Relaxed structures from a DFT study of a vacancy of Mo beside a vacancy of Se in free-standing monolayer 2H-MoSe2

They can include metastable forms and reference structures, such as a clean host or a free molecule. Learned potentials proposed many of the starting structures, and made any amorphous part.

A slab (Mo35Se71, charge +2, net moment 2 μB), relaxed in HSE06:
106
Lattice="19.6876 0 0 -9.8438 17.05 0 0 0 19" pbc="T T F"
Se 9.846 1.906 7.848
Se 13.155 1.905 7.85
Se -1.602 4.715 7.81
Se 8.207 4.739 7.847
Se 11.495 4.735 7.848
Se 14.783 4.732 7.849
Se 1.638 4.754 7.787
Se 4.925 4.759 7.84
Se -3.275 7.567 7.849
Se 3.286 7.586 7.846
Se 6.569 7.58 7.846
Se 9.85 7.572 7.848
Se 13.13 7.571 7.845
Se -4.915 10.408 7.849
Se -1.642 10.421 7.847
Se 1.634 10.422 7.848
Se 4.911 10.411 7.845
Se 8.205 10.412 7.847
Se 11.487 10.411 7.846
Se -6.536 13.239 7.838
Se 6.51 13.224 7.825
Se -3.282 13.267 7.85
Se -0.009 13.27 7.848
Se 3.264 13.262 7.847
Se -4.941 16.113 7.841
Se 1.636 16.115 7.85
Se 4.913 16.1 7.837
Se 3.207 1.932 7.875
Se 6.538 1.916 7.854
Se 16.525 1.913 7.881
Se 0 7.575 7.855
Se 9.837 13.269 7.864
Se 8.165 16.039 7.886
Se -8.201 16.063 7.858
Se -1.655 16.119 7.85
Mo 3.28 0.026 9.501
Mo 6.537 0.011 9.5
Mo 9.837 0.014 9.499
Mo 13.133 0.008 9.499
Se 0.151 1.12 9.5
Mo 8.199 2.85 9.5
Mo 11.501 2.844 9.5
Mo -1.484 2.945 9.499
Mo 4.899 2.893 9.5
Mo 14.808 2.851 9.499
Mo 1.544 3.023 9.5
Mo 0.013 5.648 9.5
Mo -3.252 5.665 9.5
Mo 3.281 5.688 9.5
Mo 6.564 5.69 9.5
Mo 9.85 5.681 9.5
Mo 13.14 5.681 9.5
Mo -1.643 8.524 9.5
Mo 1.644 8.525 9.5
Mo 4.925 8.523 9.5
Mo 8.208 8.522 9.5
Mo 11.491 8.52 9.5
Mo 14.77 8.511 9.5
Mo -3.281 11.367 9.5
Mo -0.005 11.371 9.5
Mo 3.275 11.366 9.5
Mo 6.553 11.351 9.499
Mo 9.846 11.361 9.5
Mo 13.129 11.353 9.5
Mo -8.149 14.203 9.5
Mo -4.931 14.213 9.5
Mo -1.648 14.221 9.5
Mo 1.631 14.217 9.5
Mo 4.912 14.203 9.499
Mo 8.121 14.152 9.499
Mo 6.549 17.039 9.499
Se 3.208 1.933 11.125
Se 6.538 1.916 11.146
Se 13.155 1.905 11.149
Se 16.526 1.913 11.117
Se 0 7.574 11.145
Se 9.837 13.269 11.135
Se 8.167 16.04 11.11
Se -8.199 16.063 11.144
Se -1.654 16.12 11.149
Se 1.636 16.116 11.149
Se 9.846 1.906 11.151
Se -1.602 4.714 11.19
Se 8.207 4.739 11.153
Se 11.494 4.735 11.151
Se 14.783 4.731 11.151
Se 1.638 4.754 11.213
Se 4.926 4.759 11.16
Se -3.275 7.567 11.151
Se 3.286 7.586 11.154
Se 6.569 7.58 11.154
Se 9.85 7.572 11.152
Se 13.13 7.571 11.155
Se -4.915 10.407 11.152
Se -1.642 10.422 11.153
Se 1.634 10.422 11.152
Se 4.912 10.411 11.154
Se 8.204 10.412 11.152
Se 11.486 10.411 11.154
Se -6.536 13.239 11.163
Se 6.51 13.224 11.173
Se -3.282 13.267 11.15
Se -0.008 13.27 11.151
Se 3.265 13.263 11.151
Se -4.94 16.113 11.16
Se 4.914 16.1 11.161

A slab (Mo35Se71, charge +1, net moment 1 μB), relaxed in HSE06:
106
Lattice="19.6876 0 0 -9.8438 17.05 0 0 0 19" pbc="T T F"
Se -1.61 4.748 7.795
Se 1.615 4.748 7.795
Se 4.911 4.741 7.847
Se 14.782 4.742 7.847
Se -3.276 7.577 7.849
Se 3.281 7.577 7.848
Se 6.565 7.575 7.847
Se 13.128 7.575 7.847
Se -4.908 10.407 7.85
Se -1.635 10.423 7.847
Se 1.639 10.423 7.847
Se 4.913 10.405 7.848
Se 8.208 10.418 7.85
Se 11.485 10.418 7.85
Se -6.505 13.222 7.825
Se 6.508 13.22 7.821
Se -3.263 13.261 7.849
Se 0.002 13.268 7.848
Se 3.268 13.26 7.848
Se -4.908 16.097 7.838
Se -1.639 16.115 7.85
Se 1.643 16.115 7.849
Se 4.912 16.095 7.835
Se 3.164 1.911 7.892
Se 6.53 1.908 7.855
Se 9.846 1.906 7.851
Se 13.163 1.908 7.855
Se 16.53 1.912 7.892
Se 8.201 4.736 7.85
Se 11.493 4.736 7.85
Se 0.003 7.589 7.851
Se 9.847 7.574 7.85
Se 9.847 13.298 7.88
Se -8.159 16.041 7.89
Se 8.16 16.039 7.889
Mo 6.556 0.004 9.5
Mo 9.846 0.012 9.5
Mo 13.137 0.003 9.499
Se 0.003 1.137 9.499
Mo 8.193 2.845 9.5
Mo 11.5 2.844 9.5
Mo 4.881 2.87 9.5
Mo 14.813 2.87 9.5
Mo -1.469 3.012 9.5
Mo 1.475 3.011 9.499
Mo -3.258 5.681 9.5
Mo 0.003 5.675 9.5
Mo 3.264 5.68 9.5
Mo 6.555 5.685 9.5
Mo 9.847 5.682 9.5
Mo 13.138 5.685 9.5
Mo -4.917 8.516 9.5
Mo -1.639 8.53 9.5
Mo 1.645 8.53 9.5
Mo 4.922 8.515 9.5
Mo 8.204 8.523 9.5
Mo 11.489 8.523 9.5
Mo -6.549 11.352 9.501
Mo -3.271 11.364 9.501
Mo 0.003 11.371 9.5
Mo 3.276 11.363 9.499
Mo 6.554 11.351 9.5
Mo 9.847 11.367 9.5
Mo -8.089 14.168 9.502
Mo -4.908 14.198 9.501
Mo -1.633 14.217 9.5
Mo 1.638 14.217 9.5
Mo 4.914 14.198 9.499
Mo 8.092 14.163 9.499
Mo -6.527 17.036 9.501
Mo 6.529 17.035 9.499
Se 3.163 1.912 11.108
Se 6.53 1.909 11.144
Se 9.847 1.906 11.149
Se 13.163 1.908 11.144
Se 16.53 1.911 11.107
Se 8.201 4.736 11.149
Se 11.492 4.736 11.149
Se 0.003 7.589 11.148
Se 9.845 13.298 11.121
Se -8.157 16.04 11.116
Se 8.162 16.04 11.107
Se 1.643 16.115 11.15
Se -1.61 4.748 11.205
Se 1.615 4.748 11.204
Se 4.911 4.741 11.152
Se 14.782 4.741 11.152
Se -3.276 7.577 11.152
Se 3.281 7.577 11.151
Se 6.564 7.575 11.153
Se 9.846 7.574 11.15
Se 13.128 7.575 11.153
Se -4.908 10.406 11.152
Se -1.634 10.423 11.153
Se 1.64 10.423 11.153
Se 4.913 10.406 11.151
Se 8.208 10.418 11.151
Se 11.485 10.418 11.151
Se -6.504 13.222 11.177
Se 6.509 13.221 11.177
Se -3.263 13.26 11.152
Se 0.003 13.268 11.152
Se 3.268 13.26 11.15
Se -4.908 16.097 11.163
Se -1.638 16.115 11.15
Se 4.912 16.095 11.163

A slab (Mo35Se71, charge +2, net moment 2 μB), relaxed in rev-vdW-DF2:
106
Lattice="19.8217 0 0 -9.9108 17.1661 0 0 0 19" pbc="T T F"
Se 3.302 1.921 7.809
Se 16.521 1.919 7.813
Se -1.676 4.786 7.804
Se 1.676 4.788 7.803
Se 8.255 10.471 7.849
Se 11.565 10.47 7.848
Se -6.568 13.311 7.812
Se -3.294 13.347 7.847
Se 3.296 13.347 7.849
Se 6.568 13.311 7.816
Se 9.91 13.326 7.79
Se -8.213 16.15 7.779
Se -4.944 16.212 7.821
Se 4.948 16.212 7.826
Se 8.226 16.154 7.796
Se 6.606 1.923 7.853
Se 9.911 1.918 7.862
Se 13.217 1.923 7.854
Se 4.959 4.776 7.867
Se 8.26 4.771 7.871
Se 11.561 4.771 7.871
Se 14.863 4.775 7.867
Se -3.314 7.633 7.858
Se 0 7.626 7.861
Se 3.314 7.633 7.858
Se 6.61 7.624 7.867
Se 9.91 7.62 7.866
Se 13.212 7.623 7.866
Se -4.951 10.48 7.856
Se -1.651 10.488 7.858
Se 1.652 10.488 7.858
Se 4.952 10.48 7.858
Se 0.001 13.353 7.855
Se -1.647 16.219 7.853
Se 1.649 16.219 7.854
Se 0 1.641 8.275
Mo -8.238 14.287 9.45
Mo 3.289 0.011 9.475
Mo 6.601 0.012 9.516
Mo 9.911 0.009 9.532
Mo 13.221 0.013 9.518
Mo 16.534 0.011 9.483
Mo -1.676 2.939 9.461
Mo 1.677 2.939 9.458
Mo 4.938 2.857 9.53
Mo 8.255 2.861 9.54
Mo 11.566 2.861 9.54
Mo 14.884 2.857 9.531
Mo -3.294 5.724 9.536
Mo 0 5.676 9.506
Mo 3.294 5.724 9.536
Mo 6.606 5.722 9.546
Mo 9.911 5.721 9.547
Mo 13.215 5.722 9.546
Mo -1.658 8.577 9.532
Mo 1.658 8.577 9.532
Mo 4.959 8.58 9.54
Mo 8.261 8.58 9.539
Mo 11.561 8.58 9.538
Mo 14.863 8.58 9.539
Mo -3.305 11.444 9.53
Mo 0 11.444 9.531
Mo 3.305 11.445 9.531
Mo 6.613 11.436 9.525
Mo 9.911 11.449 9.507
Mo 13.209 11.435 9.522
Mo -4.962 14.306 9.505
Mo -1.654 14.309 9.527
Mo 1.655 14.309 9.528
Mo 4.962 14.307 9.509
Mo 8.238 14.288 9.452
Se -8.386 16.293 11.002
Se 8.377 16.292 11.018
Se 9.912 13.388 11.143
Se 3.218 1.913 11.172
Se 6.591 1.906 11.205
Se 9.911 1.907 11.215
Se 13.23 1.906 11.206
Se 16.602 1.916 11.176
Se -1.626 4.745 11.206
Se 1.626 4.744 11.205
Se 4.946 4.766 11.207
Se 8.258 4.764 11.221
Se 11.563 4.765 11.221
Se 14.875 4.767 11.208
Se -3.303 7.63 11.214
Se 0 7.603 11.188
Se 3.302 7.629 11.214
Se 6.61 7.631 11.22
Se 9.911 7.63 11.219
Se 13.212 7.632 11.219
Se -4.96 10.497 11.206
Se -1.652 10.489 11.205
Se 1.652 10.489 11.206
Se 4.96 10.496 11.208
Se 8.269 10.498 11.202
Se 11.554 10.498 11.2
Se -6.618 13.367 11.177
Se -3.314 13.36 11.196
Se 0 13.357 11.202
Se 3.313 13.36 11.198
Se 6.619 13.368 11.18
Se -4.983 16.223 11.172
Se -1.661 16.218 11.199
Se 1.66 16.218 11.2
Se 4.98 16.223 11.176

A slab (Mo35Se71, charge +1, net moment 1 μB), relaxed in rev-vdW-DF2:
106
Lattice="19.8217 0 0 -9.9108 17.1661 0 0 0 19" pbc="T T F"
Se 6.573 1.921 7.831
Se 9.912 1.918 7.827
Se 13.25 1.921 7.833
Se -1.627 4.775 7.777
Se 1.628 4.777 7.775
Se 4.943 4.775 7.824
Se 8.254 4.768 7.827
Se 11.569 4.768 7.827
Se 14.88 4.773 7.826
Se -3.301 7.629 7.824
Se 0 7.635 7.831
Se 3.302 7.63 7.824
Se 6.607 7.627 7.823
Se 9.911 7.625 7.826
Se 13.215 7.626 7.823
Se -4.946 10.479 7.824
Se -1.649 10.493 7.823
Se 1.649 10.494 7.823
Se 4.946 10.479 7.826
Se 8.261 10.488 7.826
Se 11.56 10.487 7.825
Se -6.56 13.315 7.801
Se 6.559 13.315 7.804
Se -3.292 13.352 7.825
Se 0 13.358 7.824
Se 3.292 13.352 7.826
Se -4.948 16.208 7.812
Se -1.653 16.225 7.825
Se 1.654 16.224 7.826
Se 4.95 16.208 7.816
Se 3.186 1.928 7.864
Se 16.639 1.924 7.872
Se 9.91 13.383 7.851
Se -8.223 16.157 7.863
Se 8.23 16.158 7.878
Mo 6.597 0.005 9.498
Mo 9.91 0.011 9.499
Mo 13.224 0.004 9.5
Se 0.001 1.125 9.5
Mo 4.913 2.886 9.498
Mo 8.247 2.863 9.499
Mo 11.576 2.863 9.499
Mo 14.91 2.885 9.501
Mo -1.495 3.019 9.502
Mo 1.498 3.017 9.498
Mo -3.282 5.722 9.5
Mo 0.001 5.704 9.5
Mo 3.283 5.722 9.499
Mo 6.598 5.724 9.499
Mo 9.911 5.72 9.499
Mo 13.224 5.724 9.499
Mo -1.654 8.587 9.499
Mo 1.654 8.587 9.499
Mo 4.954 8.575 9.499
Mo 8.257 8.581 9.499
Mo 11.565 8.581 9.498
Mo 14.868 8.575 9.498
Mo -6.6 11.429 9.498
Mo -3.298 11.442 9.498
Mo 0 11.448 9.498
Mo 3.298 11.442 9.499
Mo 6.599 11.429 9.5
Mo 9.912 11.445 9.499
Mo -8.163 14.264 9.499
Mo -4.951 14.297 9.497
Mo -1.648 14.314 9.498
Mo 1.648 14.314 9.499
Mo 4.95 14.297 9.501
Mo 8.163 14.261 9.501
Mo -6.58 17.158 9.495
Mo 6.577 17.154 9.505
Se 3.186 1.925 11.13
Se 16.638 1.926 11.135
Se 9.912 13.382 11.148
Se -8.233 16.16 11.122
Se 8.219 16.155 11.137
Se 6.573 1.921 11.166
Se 9.911 1.918 11.17
Se 13.249 1.921 11.167
Se -1.627 4.778 11.225
Se 1.629 4.776 11.222
Se 4.943 4.774 11.172
Se 8.254 4.768 11.171
Se 11.568 4.768 11.171
Se 14.88 4.774 11.174
Se -3.302 7.631 11.174
Se 0 7.635 11.167
Se 3.302 7.63 11.174
Se 6.607 7.627 11.174
Se 9.911 7.625 11.171
Se 13.215 7.627 11.174
Se -4.946 10.479 11.172
Se -1.649 10.494 11.173
Se 1.648 10.494 11.174
Se 4.946 10.478 11.173
Se 8.262 10.487 11.173
Se 11.561 10.487 11.172
Se -6.559 13.315 11.194
Se 6.558 13.314 11.198
Se -3.292 13.352 11.171
Se -0.001 13.358 11.173
Se 3.291 13.351 11.173
Se -4.951 16.208 11.182
Se -1.654 16.224 11.171
Se 1.652 16.224 11.172
Se 4.945 16.207 11.187

A slab (Mo35Se71), relaxed in rev-vdW-DF2:
106
Lattice="19.8217 0 0 -9.9108 17.1661 0 0 0 19" pbc="T T F"
Se 6.58 1.92 7.835
Se 9.913 1.917 7.842
Se 13.246 1.921 7.843
Se -1.624 4.752 7.786
Se 1.621 4.759 7.776
Se 4.944 4.773 7.827
Se 8.256 4.771 7.836
Se 11.569 4.77 7.839
Se 14.88 4.768 7.837
Se -3.297 7.616 7.83
Se -0.001 7.623 7.834
Se 3.297 7.62 7.825
Se 6.607 7.631 7.827
Se 9.912 7.631 7.83
Se 13.216 7.628 7.83
Se -4.938 10.472 7.823
Se -1.646 10.482 7.828
Se 1.646 10.483 7.828
Se 4.938 10.475 7.823
Se 8.261 10.503 7.821
Se 11.559 10.502 7.82
Se -6.556 13.322 7.803
Se -3.28 13.342 7.823
Se 0.001 13.347 7.831
Se 3.283 13.345 7.827
Se 6.552 13.32 7.811
Se 9.91 13.427 7.844
Se -8.155 16.177 7.798
Se -4.913 16.209 7.811
Se -1.642 16.217 7.83
Se 1.645 16.217 7.832
Se 4.926 16.212 7.826
Se 8.179 16.177 7.84
Se 3.19 1.926 7.857
Se 16.637 1.916 7.882
Mo 6.62 0.003 9.502
Mo 9.911 0.005 9.509
Mo 13.201 0.002 9.506
Se 0.001 1.048 9.485
Mo 4.915 2.883 9.497
Mo 8.247 2.866 9.508
Mo 11.576 2.866 9.511
Mo 14.908 2.882 9.511
Mo -1.471 2.986 9.505
Mo 1.473 2.986 9.49
Mo -3.278 5.71 9.507
Mo 0 5.694 9.501
Mo 3.279 5.71 9.498
Mo 6.598 5.727 9.502
Mo 9.911 5.727 9.506
Mo 13.225 5.727 9.508
Mo -4.948 8.572 9.501
Mo -1.652 8.576 9.504
Mo 1.652 8.576 9.501
Mo 4.948 8.572 9.499
Mo 8.259 8.593 9.497
Mo 11.563 8.593 9.498
Mo -6.59 11.427 9.489
Mo -3.293 11.436 9.5
Mo 0 11.437 9.504
Mo 3.292 11.435 9.501
Mo 6.59 11.426 9.494
Mo 9.911 11.474 9.487
Mo -8.158 14.315 9.483
Mo -4.931 14.294 9.49
Mo -1.644 14.305 9.503
Mo 1.643 14.305 9.505
Mo 4.93 14.293 9.501
Mo 8.157 14.313 9.485
Mo 6.56 17.149 9.513
Mo -6.56 17.151 9.475
Se 3.181 1.912 11.116
Se 16.64 1.918 11.139
Se 9.912 13.429 11.123
Se -8.19 16.176 11.131
Se 6.572 1.919 11.17
Se 9.909 1.917 11.178
Se 13.247 1.917 11.177
Se 1.623 4.749 11.215
Se -1.619 4.754 11.224
Se 4.94 4.769 11.172
Se 8.253 4.774 11.176
Se 11.567 4.774 11.179
Se 14.881 4.772 11.181
Se -3.299 7.621 11.178
Se 0.001 7.622 11.17
Se 3.3 7.617 11.173
Se 6.609 7.635 11.172
Se 9.911 7.64 11.171
Se 13.213 7.637 11.175
Se -4.946 10.479 11.171
Se -1.649 10.484 11.177
Se 1.648 10.482 11.177
Se 4.945 10.476 11.171
Se 8.266 10.51 11.163
Se 11.557 10.511 11.161
Se -6.563 13.323 11.168
Se -3.291 13.346 11.173
Se -0.001 13.346 11.178
Se 3.287 13.342 11.177
Se 6.564 13.323 11.176
Se -4.936 16.209 11.169
Se -1.649 16.215 11.18
Se 1.645 16.215 11.182
Se 4.921 16.205 11.185
Se 8.161 16.171 11.175

A slab (Mo35Se71, charge -1, net moment 1 μB), relaxed in rev-vdW-DF2:
106
Lattice="19.8217 0 0 -9.9108 17.1661 0 0 0 19" pbc="T T F"
Se 6.562 1.916 7.833
Se 9.911 1.915 7.833
Se 13.261 1.916 7.834
Se -1.614 4.791 7.77
Se 1.613 4.792 7.768
Se 4.929 4.763 7.83
Se 8.249 4.767 7.832
Se 11.573 4.767 7.833
Se 14.893 4.762 7.831
Se -3.299 7.63 7.828
Se 3.299 7.631 7.828
Se 6.603 7.628 7.831
Se 9.911 7.629 7.832
Se 13.219 7.628 7.831
Se 0 7.656 7.826
Se -4.945 10.482 7.826
Se -1.649 10.496 7.826
Se 1.65 10.496 7.826
Se 4.945 10.483 7.827
Se 8.259 10.497 7.835
Se 11.562 10.496 7.835
Se -6.579 13.332 7.828
Se -3.29 13.346 7.826
Se 3.291 13.347 7.827
Se 6.578 13.332 7.83
Se 0 13.353 7.826
Se 9.911 13.388 7.848
Se -8.191 16.184 7.837
Se -4.922 16.202 7.813
Se -1.647 16.216 7.826
Se 1.648 16.216 7.826
Se 4.925 16.202 7.816
Se 8.197 16.184 7.847
Se 3.136 1.91 7.892
Se 16.687 1.908 7.897
Mo 6.616 -0.001 9.499
Mo 9.911 0.003 9.499
Mo 13.206 0 9.5
Se 0 1.092 9.502
Mo 4.897 2.873 9.498
Mo 8.24 2.86 9.499
Mo 11.582 2.86 9.499
Mo 14.924 2.873 9.501
Mo -1.427 3.053 9.501
Mo 1.427 3.053 9.499
Mo -3.274 5.724 9.501
Mo 0 5.744 9.5
Mo 3.274 5.724 9.5
Mo 6.589 5.721 9.5
Mo 9.911 5.72 9.501
Mo 13.233 5.721 9.501
Mo -4.947 8.58 9.502
Mo -1.652 8.593 9.501
Mo 1.652 8.593 9.501
Mo 4.947 8.58 9.502
Mo 8.257 8.583 9.503
Mo 11.565 8.583 9.503
Mo -6.588 11.426 9.503
Mo -3.295 11.441 9.501
Mo 0 11.447 9.5
Mo 3.296 11.441 9.502
Mo 6.588 11.426 9.505
Mo 9.911 11.456 9.506
Mo -8.21 14.289 9.505
Mo -4.93 14.298 9.501
Mo -1.645 14.306 9.5
Mo 1.645 14.306 9.5
Mo 4.93 14.299 9.503
Mo 8.21 14.289 9.506
Mo -6.567 17.1 9.497
Mo 6.567 17.1 9.505
Se 3.137 1.909 11.103
Se 16.684 1.911 11.107
Se 6.561 1.916 11.164
Se 9.911 1.915 11.165
Se 13.26 1.916 11.165
Se -1.613 4.792 11.232
Se 1.613 4.791 11.23
Se 4.928 4.761 11.168
Se 8.249 4.766 11.167
Se 11.573 4.766 11.168
Se 14.893 4.762 11.17
Se -3.298 7.63 11.174
Se 3.298 7.63 11.174
Se 6.602 7.626 11.173
Se 9.911 7.627 11.172
Se 13.22 7.626 11.173
Se 0 7.656 11.175
Se -4.943 10.482 11.177
Se -1.649 10.496 11.175
Se 1.648 10.496 11.176
Se 4.943 10.482 11.178
Se 8.259 10.495 11.174
Se 11.564 10.495 11.173
Se -6.575 13.332 11.178
Se -3.289 13.347 11.175
Se 3.289 13.347 11.176
Se 6.576 13.333 11.18
Se 0 13.353 11.174
Se 9.911 13.389 11.165
Se -8.193 16.186 11.162
Se -4.924 16.204 11.185
Se -1.647 16.217 11.172
Se 1.646 16.217 11.173
Se 4.92 16.203 11.188
Se 8.187 16.186 11.171

A slab (Mo35Se71, charge -2), relaxed in rev-vdW-DF2:
106
Lattice="19.8217 0 0 -9.9108 17.1661 0 0 0 19" pbc="T T F"
Se 6.552 1.912 7.836
Se 9.912 1.913 7.836
Se 13.271 1.912 7.837
Se -1.607 4.816 7.763
Se 1.608 4.818 7.762
Se 4.92 4.756 7.833
Se 8.246 4.763 7.835
Se 11.577 4.762 7.835
Se 14.904 4.755 7.834
Se -3.298 7.638 7.828
Se 3.299 7.639 7.827
Se 6.598 7.624 7.83
Se 9.911 7.623 7.83
Se 13.224 7.623 7.831
Se 0 7.679 7.821
Se -4.945 10.488 7.822
Se -1.651 10.506 7.825
Se 1.65 10.506 7.825
Se 4.944 10.488 7.822
Se 8.255 10.49 7.833
Se 11.567 10.489 7.833
Se -6.597 13.343 7.836
Se -3.294 13.349 7.825
Se 3.294 13.348 7.825
Se 6.595 13.342 7.836
Se 0 13.357 7.825
Se 9.91 13.357 7.821
Se -4.925 16.198 7.807
Se -1.649 16.216 7.829
Se 1.649 16.216 7.829
Se 4.925 16.197 7.808
Se 3.103 1.904 7.911
Se 16.721 1.901 7.913
Se -8.221 16.198 7.852
Se 8.218 16.195 7.852
Mo 9.911 0.001 9.5
Se 0.003 1.116 9.5
Mo 4.885 2.867 9.5
Mo 8.236 2.856 9.5
Mo 11.587 2.856 9.501
Mo 14.939 2.866 9.501
Mo -1.397 3.094 9.501
Mo 1.4 3.095 9.5
Mo -3.27 5.734 9.5
Mo 3.271 5.734 9.5
Mo 6.583 5.716 9.5
Mo 9.912 5.716 9.5
Mo 13.24 5.716 9.5
Mo 0.001 5.779 9.5
Mo -4.945 8.586 9.5
Mo -1.651 8.606 9.5
Mo 1.651 8.606 9.5
Mo 4.946 8.586 9.5
Mo 8.255 8.575 9.5
Mo 11.567 8.575 9.5
Mo -6.584 11.427 9.5
Mo -3.298 11.444 9.5
Mo 3.297 11.444 9.5
Mo 6.583 11.426 9.5
Mo 9.911 11.446 9.5
Mo 0 11.454 9.5
Mo -4.929 14.304 9.5
Mo -1.646 14.304 9.5
Mo 1.646 14.304 9.5
Mo 4.928 14.302 9.501
Mo 8.263 14.274 9.501
Mo 11.556 14.276 9.5
Mo -6.573 17.065 9.5
Mo 6.573 17.063 9.502
Mo -3.301 17.162 9.5
Mo 3.3 17.161 9.501
Se 3.103 1.904 11.089
Se 16.721 1.902 11.09
Se -8.223 16.199 11.146
Se 6.552 1.913 11.164
Se 9.911 1.913 11.165
Se 13.271 1.912 11.165
Se -1.606 4.817 11.238
Se 1.608 4.818 11.238
Se 4.919 4.756 11.167
Se 8.246 4.763 11.165
Se 11.577 4.763 11.166
Se 14.903 4.756 11.168
Se -3.298 7.639 11.172
Se 3.299 7.639 11.172
Se 6.598 7.624 11.169
Se 9.911 7.623 11.169
Se 13.224 7.624 11.169
Se 0 7.679 11.179
Se -4.945 10.488 11.178
Se -1.651 10.506 11.175
Se 1.65 10.505 11.175
Se 4.944 10.488 11.178
Se 8.255 10.489 11.167
Se 11.567 10.489 11.167
Se -6.597 13.343 11.164
Se -3.294 13.349 11.175
Se 3.293 13.348 11.176
Se 6.595 13.341 11.165
Se -0.001 13.357 11.175
Se 9.91 13.357 11.18
Se -4.925 16.198 11.193
Se -1.65 16.216 11.171
Se 1.649 16.216 11.172
Se 4.924 16.196 11.194
Se 8.219 16.194 11.15
